Relaxed point defects in InNaCdI2Br2 (Pnma)

Each is one defect in a periodic cell, named by the atoms that it adds and removes. Nearby atoms may have rearranged, and its site needn't be the most stable one. Unless it was free, the lattice is the bulk crystal's, which may come from another functional.

In in place of one I atom (Br24Cd12I23In13Na12, charge -3, atomic moments summing to 0.5 μB), loosely relaxed in r2SCAN:
84
Lattice="0 -13.0068 0 -14.0981 0 0 0 0 -15.5162" pbc="T T T"
Br -5.34 -11.929 -15.277
Br -5.393 -7.537 -15.229
Br -5.388 -3.308 -15.227
I -1.289 -11.923 -14.338
I -1.302 -7.585 -14.345
I -1.305 -3.264 -14.337
Na -8.086 -11.929 -14.169
Na -8.113 -7.583 -14.097
Na -8.106 -3.262 -14.102
Cd -13.321 -5.423 -13.671
Cd -13.306 -9.762 -13.631
Cd -13.306 -1.09 -13.625
In -4.29 -9.779 -13.166
I -11.344 -7.593 -13.162
In -4.359 -5.426 -13.2
I -11.338 -3.262 -13.151
In -4.289 -1.064 -13.164
I -11.302 -11.928 -13.096
Br -7.258 -9.743 -12.501
Br -7.254 -1.107 -12.5
Br -7.324 -5.424 -12.209
Br -0.114 -9.743 -11.099
Br -0.231 -5.428 -11.118
Br -0.111 -1.102 -11.088
I -3.971 -11.922 -10.537
I -4.467 -7.638 -10.151
I -4.466 -3.214 -10.153
In -11.266 -5.432 -9.984
In -10.549 -10.078 -9.8
In -10.589 -0.795 -9.793
Cd -6.478 -9.925 -9.667
Cd -6.465 -0.928 -9.669
Cd -6.362 -5.425 -9.566
Na -1.01 -11.923 -9.409
Na -0.964 -7.626 -9.324
Na -0.968 -3.228 -9.321
In -8.125 -11.938 -8.809
I -8.499 -7.431 -8.813
I -8.498 -3.412 -8.816
Br -12.394 -11.927 -8.069
Br -12.411 -7.585 -8.102
Br -12.409 -3.257 -8.112
Br -1.66 -5.424 -7.458
Br -1.652 -1.087 -7.352
Br -1.651 -9.759 -7.35
I -5.721 -5.424 -6.563
I -5.587 -9.584 -6.372
I -5.583 -1.272 -6.366
Na -13.044 -9.72 -6.166
Na -13.04 -5.421 -6.215
Na -13.044 -1.126 -6.172
Cd -7.981 -11.935 -6.095
Cd -7.758 -7.659 -5.929
Cd -7.76 -3.188 -5.928
In -2.911 -11.927 -5.489
In -2.902 -7.588 -5.496
In -2.891 -3.262 -5.492
I -9.767 -5.425 -5.305
I -9.949 -9.578 -5.187
I -9.958 -1.269 -5.181
Br -13.937 -11.929 -4.381
Br -13.875 -7.567 -4.356
Br -13.872 -3.276 -4.358
Br -7.038 -11.927 -3.413
Br -6.973 -7.534 -3.267
Br -6.98 -3.31 -3.264
In -9.943 -11.925 -2.488
I -2.735 -9.756 -2.386
In -9.971 -7.55 -2.413
In -9.978 -3.297 -2.411
I -2.734 -1.089 -2.375
I -2.741 -5.422 -2.332
Cd -0.75 -11.928 -1.78
Cd -0.762 -7.584 -1.794
Cd -0.76 -3.261 -1.791
Na -6.081 -9.768 -1.625
Na -6.085 -1.082 -1.626
Na -6.089 -5.42 -1.54
I -12.81 -9.763 -1.115
I -12.82 -5.422 -1.128
I -12.801 -1.09 -1.112
Br -8.793 -9.762 -0.53
Br -8.798 -1.083 -0.53
Br -8.783 -5.423 -0.365

In in place of one Na atom (Br24Cd12I24In13Na11, charge +2), relaxed in r2SCAN:
84
Lattice="0 -13.0068 0 -14.0981 0 0 0 0 -15.5162" pbc="T T T"
Br -5.454 -7.644 -15.083
Br -5.449 -3.2 -15.084
Br -5.612 -11.925 -15.02
I -1.358 -7.554 -14.363
I -1.358 -3.286 -14.363
I -1.211 -11.922 -14.309
In -8.178 -11.924 -13.981
Na -8.172 -7.579 -13.974
Na -8.167 -3.261 -13.978
Cd -13.377 -9.634 -13.754
Cd -13.374 -1.205 -13.753
Cd -13.348 -5.419 -13.719
In -4.156 -9.668 -13.174
I -11.357 -7.571 -13.16
In -4.333 -5.423 -13.189
I -11.355 -3.271 -13.164
In -4.152 -1.172 -13.173
I -11.053 -11.925 -13.098
Br -7.439 -9.954 -12.276
Br -7.436 -0.892 -12.277
Br -7.314 -5.422 -12.191
Br -0.066 -9.786 -11.138
Br -0.17 -5.418 -11.124
Br -0.068 -1.052 -11.138
I -4.369 -11.924 -10.173
I -4.421 -7.636 -10.223
I -4.418 -3.207 -10.224
In -11.323 -5.42 -10.074
In -11.248 -9.743 -10.03
In -11.249 -1.094 -10.032
Cd -6.385 -5.421 -9.582
Cd -6.274 -9.79 -9.396
Cd -6.276 -1.054 -9.402
Na -0.982 -11.923 -9.314
Na -0.986 -7.596 -9.329
Na -0.982 -3.241 -9.322
I -8.328 -11.923 -8.884
I -8.348 -7.631 -8.921
I -8.351 -3.211 -8.921
Br -12.393 -11.923 -8.133
Br -12.412 -7.577 -8.137
Br -12.408 -3.262 -8.136
Br -1.671 -9.755 -7.42
Br -1.688 -5.419 -7.413
Br -1.669 -1.084 -7.417
I -5.749 -5.422 -6.626
I -5.691 -9.764 -6.5
I -5.691 -1.079 -6.503
Na -13.083 -9.755 -6.226
Na -13.093 -5.42 -6.212
Na -13.081 -1.084 -6.221
Cd -7.77 -11.925 -5.913
Cd -7.754 -7.592 -5.944
Cd -7.751 -3.25 -5.946
In -2.709 -11.923 -5.433
I -9.773 -9.742 -5.415
In -2.744 -7.577 -5.449
In -2.742 -3.261 -5.447
I -9.769 -1.101 -5.414
I -9.775 -5.421 -5.288
Br -13.851 -11.923 -4.386
Br -13.899 -7.598 -4.402
Br -13.898 -3.243 -4.401
Br -6.946 -11.923 -3.285
Br -6.877 -7.589 -3.317
Br -6.876 -3.251 -3.318
In -10.012 -11.922 -2.59
In -9.85 -7.524 -2.439
I -2.733 -5.42 -2.359
In -9.846 -3.318 -2.437
I -2.714 -9.774 -2.303
I -2.711 -1.064 -2.305
Cd -0.705 -11.923 -1.796
Cd -0.754 -7.58 -1.821
Cd -0.75 -3.261 -1.817
Na -5.974 -9.749 -1.601
Na -5.968 -5.421 -1.551
Na -5.965 -1.092 -1.606
I -12.79 -5.422 -1.165
I -12.752 -9.741 -1.136
I -12.75 -1.098 -1.136
Br -8.725 -5.42 -0.473
Br -8.731 -9.968 -0.273
Br -8.729 -0.871 -0.273

In in place of one Na atom (Br24Cd12I24In13Na11, charge +1, atomic moments summing to 0.7 μB), relaxed in r2SCAN:
84
Lattice="0 -13.0068 0 -14.0981 0 0 0 0 -15.5162" pbc="T T T"
Br -5.483 -11.926 -15.091
Br -5.438 -7.624 -15.094
Br -5.432 -3.222 -15.092
I -1.309 -11.921 -14.331
I -1.333 -7.573 -14.337
I -1.33 -3.26 -14.34
In -8.15 -11.921 -13.993
Na -8.159 -7.565 -13.961
Na -8.151 -3.275 -13.959
Cd -13.366 -9.716 -13.737
Cd -13.355 -5.419 -13.726
Cd -13.364 -1.12 -13.734
I -11.337 -11.923 -13.165
In -4.213 -9.695 -13.151
I -11.358 -7.58 -13.16
In -4.311 -5.425 -13.188
I -11.358 -3.259 -13.155
In -4.21 -1.149 -13.147
Br -7.299 -9.785 -12.172
Br -7.287 -5.423 -12.173
Br -7.308 -1.054 -12.171
Br -0.125 -9.766 -11.116
Br -0.163 -5.418 -11.115
Br -0.126 -1.07 -11.115
I -4.366 -7.603 -10.169
I -4.366 -3.244 -10.176
I -4.332 -11.923 -10.132
In -11.278 -9.746 -10.057
In -11.307 -5.42 -10.091
In -11.279 -1.091 -10.063
Cd -6.36 -5.423 -9.567
Cd -6.301 -9.771 -9.484
Cd -6.302 -1.074 -9.489
Na -0.983 -11.923 -9.313
Na -1.003 -7.59 -9.326
Na -1 -3.247 -9.323
I -8.363 -11.923 -8.896
I -8.372 -7.608 -8.91
I -8.376 -3.238 -8.914
Br -12.397 -11.922 -8.138
Br -12.415 -7.588 -8.146
Br -12.411 -3.251 -8.148
Br -1.653 -9.755 -7.392
Br -1.658 -5.419 -7.391
Br -1.652 -1.085 -7.39
I -5.717 -9.761 -6.553
I -5.725 -5.426 -6.624
I -5.714 -1.087 -6.556
Na -13.06 -9.754 -6.206
Na -13.057 -5.419 -6.207
Na -13.058 -1.084 -6.208
Cd -7.761 -3.261 -5.952
Cd -7.772 -11.929 -5.939
Cd -7.764 -7.586 -5.95
In -2.735 -11.923 -5.431
I -9.769 -9.752 -5.401
In -2.758 -7.585 -5.439
In -2.755 -3.256 -5.436
I -9.769 -1.091 -5.399
I -9.764 -5.422 -5.341
Br -13.878 -11.924 -4.398
Br -13.908 -7.588 -4.408
Br -13.905 -3.25 -4.405
Br -6.926 -11.924 -3.31
Br -6.86 -7.585 -3.331
Br -6.858 -3.256 -3.331
In -9.961 -11.922 -2.504
In -9.83 -7.551 -2.385
I -2.728 -5.419 -2.354
In -9.826 -3.283 -2.378
I -2.73 -9.768 -2.341
I -2.724 -1.072 -2.34
Cd -0.727 -11.922 -1.795
Cd -0.745 -7.584 -1.801
Cd -0.743 -3.255 -1.798
Na -5.991 -9.748 -1.588
Na -5.983 -1.097 -1.591
Na -5.971 -5.421 -1.547
I -12.768 -9.748 -1.172
I -12.774 -5.418 -1.174
I -12.768 -1.092 -1.163
Br -8.745 -9.798 -0.379
Br -8.712 -5.417 -0.437
Br -8.738 -1.041 -0.378

In in place of one Cd atom (Br24Cd11I24In13Na12, charge +1), loosely relaxed in r2SCAN:
84
Lattice="0 -13.0068 0 -14.0981 0 0 0 0 -15.5162" pbc="T T T"
Br -5.399 -11.924 -15.166
Br -5.401 -7.584 -15.117
Br -5.401 -3.259 -15.118
I -1.326 -7.588 -14.35
I -1.323 -3.249 -14.352
I -1.324 -11.92 -14.342
Na -8.102 -11.922 -13.973
Na -8.109 -7.587 -13.948
Na -8.108 -3.254 -13.949
Cd -13.362 -9.754 -13.721
Cd -13.361 -5.419 -13.723
Cd -13.363 -1.082 -13.721
I -11.373 -11.925 -13.174
In -4.27 -9.759 -13.212
I -11.37 -7.586 -13.158
In -4.26 -5.419 -13.183
I -11.371 -3.251 -13.156
In -4.267 -1.081 -13.21
Br -7.266 -9.771 -12.165
Br -7.241 -5.421 -12.151
Br -7.265 -1.073 -12.169
Br -0.186 -9.755 -11.105
Br -0.179 -5.418 -11.102
Br -0.187 -1.083 -11.106
I -4.356 -11.922 -10.098
In -11.347 -9.749 -10.116
I -4.311 -7.595 -10.098
In -11.333 -5.418 -10.106
I -4.303 -3.26 -10.099
In -11.348 -1.09 -10.118
Cd -6.296 -9.732 -9.601
Cd -6.297 -5.425 -9.567
Cd -6.289 -1.118 -9.605
Na -1.039 -11.924 -9.314
Na -1.033 -7.587 -9.31
Na -1.024 -3.252 -9.305
I -8.347 -7.612 -8.887
I -8.355 -3.237 -8.896
I -8.376 -11.923 -8.837
Br -12.437 -11.924 -8.147
Br -12.426 -7.598 -8.144
Br -12.42 -3.24 -8.141
Br -1.703 -9.76 -7.378
Br -1.664 -5.42 -7.356
Br -1.7 -1.08 -7.377
I -5.762 -9.831 -6.559
I -5.674 -5.43 -6.594
I -5.741 -1.013 -6.553
Na -13.118 -9.762 -6.234
Na -13.066 -5.42 -6.209
Na -13.113 -1.077 -6.23
In -7.745 -11.926 -5.967
Cd -7.765 -7.523 -5.957
Cd -7.758 -3.319 -5.96
In -2.739 -11.925 -5.392
I -9.704 -9.833 -5.426
In -2.748 -7.583 -5.403
I -9.792 -5.424 -5.4
In -2.748 -3.257 -5.408
I -9.703 -1.003 -5.419
Br -13.894 -11.923 -4.404
Br -13.91 -7.595 -4.415
Br -13.911 -3.246 -4.413
Br -6.892 -11.922 -3.42
Br -6.878 -7.595 -3.367
Br -6.872 -3.247 -3.363
I -2.722 -9.754 -2.364
I -2.726 -5.419 -2.378
I -2.721 -1.083 -2.364
In -9.855 -7.577 -2.308
In -9.853 -3.262 -2.309
In -9.964 -11.921 -2.227
Cd -0.742 -11.923 -1.788
Cd -0.737 -7.582 -1.794
Cd -0.737 -3.258 -1.794
Na -5.983 -9.729 -1.558
Na -5.988 -5.423 -1.569
Na -5.978 -1.112 -1.557
I -12.777 -9.756 -1.175
I -12.767 -5.422 -1.181
I -12.778 -1.08 -1.174
Br -8.707 -9.759 -0.42
Br -8.713 -5.419 -0.42
Br -8.705 -1.078 -0.422

In in place of one Cd atom (Br24Cd11I24In13Na12, charge -1), relaxed in r2SCAN:
84
Lattice="0 -13.0068 0 -14.0981 0 0 0 0 -15.5162" pbc="T T T"
Br -5.345 -7.579 -15.125
Br -5.342 -3.264 -15.123
Br -5.345 -11.921 -15.026
I -1.304 -11.918 -14.351
I -1.315 -7.587 -14.343
I -1.317 -3.25 -14.344
Na -8.066 -7.576 -13.98
Na -8.064 -3.264 -13.981
Na -8.079 -11.925 -13.949
Cd -13.355 -9.753 -13.724
Cd -13.364 -5.418 -13.713
Cd -13.355 -1.084 -13.723
In -4.217 -9.743 -13.153
I -11.378 -7.587 -13.154
In -4.249 -5.423 -13.152
I -11.375 -3.254 -13.151
In -4.215 -1.098 -13.153
I -11.373 -11.92 -13.135
Br -7.155 -9.696 -12.243
Br -7.218 -5.421 -12.17
Br -7.15 -1.148 -12.245
Br -0.192 -9.755 -11.112
Br -0.204 -5.419 -11.115
Br -0.195 -1.08 -11.11
I -4.321 -7.566 -10.18
I -4.315 -3.278 -10.185
I -4.303 -11.923 -10.143
In -11.303 -9.752 -10.08
In -11.311 -5.419 -10.089
In -11.302 -1.086 -10.082
Cd -6.346 -9.763 -9.585
Cd -6.337 -1.081 -9.587
Cd -6.325 -5.421 -9.546
I -8.391 -11.925 -9.309
Na -1.034 -11.922 -9.31
Na -1.072 -7.588 -9.327
Na -1.067 -3.251 -9.325
I -8.407 -7.582 -8.956
I -8.404 -3.258 -8.952
Br -12.413 -11.922 -8.155
Br -12.465 -7.565 -8.179
Br -12.462 -3.276 -8.179
Br -1.649 -9.753 -7.356
Br -1.672 -5.419 -7.377
Br -1.647 -1.086 -7.355
I -5.635 -9.571 -6.705
I -5.639 -1.278 -6.707
I -5.773 -5.427 -6.61
Na -13.042 -9.73 -6.2
Na -13.042 -5.419 -6.199
Na -13.039 -1.11 -6.199
In -7.869 -11.931 -5.969
Cd -7.816 -7.634 -5.954
Cd -7.816 -3.217 -5.955
In -2.817 -11.924 -5.438
In -2.819 -7.573 -5.434
I -9.761 -5.42 -5.416
In -2.82 -3.266 -5.433
I -9.991 -9.503 -5.226
I -9.99 -1.349 -5.223
Br -13.942 -11.923 -4.427
Br -13.926 -7.57 -4.404
Br -13.927 -3.268 -4.404
Br -6.871 -7.597 -3.327
Br -6.872 -3.245 -3.327
Br -6.737 -11.927 -3.129
In -9.688 -11.924 -2.391
I -2.729 -9.76 -2.361
I -2.728 -1.076 -2.355
In -9.851 -7.563 -2.335
I -2.732 -5.419 -2.339
In -9.848 -3.28 -2.33
Cd -0.726 -11.922 -1.807
Cd -0.745 -7.591 -1.802
Cd -0.745 -3.245 -1.802
Na -6.018 -5.42 -1.552
Na -6.02 -9.743 -1.47
Na -6.017 -1.102 -1.466
I -12.772 -9.752 -1.181
I -12.794 -5.414 -1.153
I -12.766 -1.086 -1.181
Br -8.74 -9.745 -0.354
Br -8.739 -1.095 -0.353
Br -8.676 -5.421 -0.316

One Na vacancy (Br48Cd24I48In24Na23, charge -1), relaxed in r2SCAN:
167
Lattice="-14.0981 -13.0068 0 14.0981 -13.0068 0 0 -13.0068 15.5162" pbc="T T T"
Br -5.357 -11.923 0.345
Br -5.378 -20.596 0.399
Br -5.382 -16.268 0.394
Br 8.72 -16.26 0.399
Br 8.708 -11.924 0.398
Br -5.385 -7.58 0.392
I -1.354 -24.93 1.153
I -1.322 -20.605 1.168
I -1.32 -16.258 1.169
I -1.303 -11.925 1.165
I -1.32 -7.59 1.169
I -1.32 -3.241 1.168
Na 6.021 -20.665 1.574
Na 6.023 -16.266 1.56
Na -8.074 -16.195 1.58
Na 6.015 -11.924 1.562
Na 6.023 -7.583 1.562
Cd 0.746 -22.794 1.811
Cd 0.729 -18.426 1.802
Cd -13.35 -14.058 1.812
Cd 0.735 -14.089 1.8
Cd 0.734 -9.755 1.8
Cd 0.728 -5.419 1.802
I 2.71 -24.928 2.316
In -4.264 -22.751 2.338
In 9.827 -18.475 2.345
In -4.269 -18.382 2.344
In 9.833 -14.106 2.341
In -4.379 -13.987 2.333
In -4.38 -9.859 2.331
I 2.714 -20.592 2.369
I -11.384 -16.262 2.369
I 2.725 -16.257 2.362
I 2.732 -11.921 2.364
I 2.724 -7.588 2.363
Br -7.232 -18.413 3.357
Br 6.864 -18.445 3.354
Br -7.214 -14.052 3.378
Br 6.861 -14.093 3.354
Br -7.214 -9.796 3.376
Br 6.861 -9.755 3.354
Br -0.205 -27.097 4.416
Br -0.205 -22.763 4.417
Br -0.187 -18.426 4.417
Br -0.169 -14.091 4.421
Br -0.17 -9.756 4.422
Br -0.187 -5.421 4.418
In 2.792 -27.072 5.386
I -4.323 -24.931 5.393
In 2.793 -22.789 5.385
I -4.323 -20.597 5.396
I 9.792 -20.582 5.427
In -11.311 -18.412 5.426
In 2.787 -18.443 5.426
I -4.305 -16.273 5.427
I 9.774 -16.255 5.398
In 2.788 -14.095 5.428
In 2.787 -9.752 5.428
I -4.3 -11.923 5.464
Cd 7.781 -22.757 5.926
Cd -6.315 -14.099 5.926
Cd -6.31 -22.761 5.965
Cd -6.309 -18.415 5.966
Cd 7.789 -18.439 5.964
Cd 7.787 -14.092 5.965
Na -1.034 -29.263 6.21
Na -1.034 -24.929 6.209
Na -1.033 -20.596 6.21
Na -1.034 -16.26 6.211
Na -1.033 -11.923 6.211
Na -1.036 -7.586 6.211
I 5.716 -24.93 6.628
I -8.366 -20.593 6.6
I 5.718 -20.591 6.607
I -8.381 -16.262 6.607
I 5.733 -16.261 6.6
I 5.733 -11.924 6.603
Br 1.668 -29.256 7.359
Br 1.663 -24.93 7.365
Br -12.431 -20.592 7.371
Br 1.669 -20.604 7.36
Br 1.668 -16.262 7.371
Br 1.67 -11.923 7.372
Br -1.668 -27.095 8.16
Br -1.667 -22.764 8.16
Br -1.663 -18.433 8.16
Br 12.434 -18.419 8.16
Br -1.66 -14.094 8.163
Br -1.66 -9.752 8.163
I -5.731 -27.097 8.916
I -5.73 -22.765 8.916
I 8.361 -22.756 8.917
I -5.731 -18.429 8.921
I 8.371 -18.426 8.92
I -5.737 -14.097 8.915
Na 1.037 -31.426 9.314
Na 1.036 -27.097 9.313
Na 1.037 -22.763 9.313
Na 1.038 -18.433 9.315
Na 1.04 -14.092 9.324
Na 1.04 -9.754 9.324
Cd -7.799 -24.931 9.58
Cd 6.307 -24.93 9.552
Cd -7.795 -20.59 9.566
Cd 6.312 -20.602 9.557
Cd -7.788 -16.252 9.557
Cd 6.305 -16.265 9.566
In -2.79 -29.261 10.105
I 4.319 -27.097 10.146
In -2.791 -24.928 10.107
I -9.774 -22.762 10.127
I 4.32 -22.764 10.147
In -2.789 -20.597 10.104
In 11.305 -20.594 10.095
I -9.776 -18.411 10.09
I 4.325 -18.443 10.089
In -2.793 -16.259 10.095
I 4.324 -14.095 10.123
In -2.795 -11.923 10.091
Br 0.174 -33.595 11.106
Br 0.182 -29.265 11.11
Br 0.183 -24.93 11.111
Br 0.183 -20.594 11.111
Br 0.174 -16.264 11.108
Br 0.167 -11.923 11.104
Br -6.848 -29.27 12.159
Br 7.235 -29.269 12.173
Br -6.845 -24.931 12.164
Br 7.236 -24.931 12.167
Br -6.85 -20.589 12.158
Br 7.236 -20.591 12.173
I 11.36 -22.766 13.148
I -2.736 -14.091 13.15
I -2.73 -31.437 13.161
In 4.274 -29.305 13.201
I -2.724 -27.103 13.161
In 4.27 -24.932 13.189
I -2.724 -22.759 13.16
In -9.831 -20.623 13.194
In 4.277 -20.558 13.2
I -2.729 -18.427 13.161
In 4.27 -16.23 13.198
In -9.786 -24.932 13.337
Cd -0.744 -33.603 13.724
Cd -0.741 -29.265 13.727
Cd -0.744 -24.931 13.725
Cd 13.355 -24.93 13.719
Cd -0.74 -20.596 13.727
Cd -0.743 -16.259 13.725
Na -6.033 -31.429 13.976
Na -6.057 -27.086 14.006
Na 8.075 -27.101 13.971
Na -6.058 -22.773 14.004
Na 8.075 -22.76 13.97
Na -6.033 -18.431 13.976
I 1.299 -35.759 14.347
I 1.303 -14.095 14.35
I 1.316 -31.427 14.36
I 1.326 -27.098 14.356
I 1.325 -22.764 14.356
I 1.316 -18.432 14.36
Br -8.745 -27.206 15.066
Br 5.381 -27.104 15.133
Br 5.381 -22.758 15.133
Br -8.748 -22.655 15.06
Br 5.382 -31.43 15.155
Br 5.382 -18.431 15.156
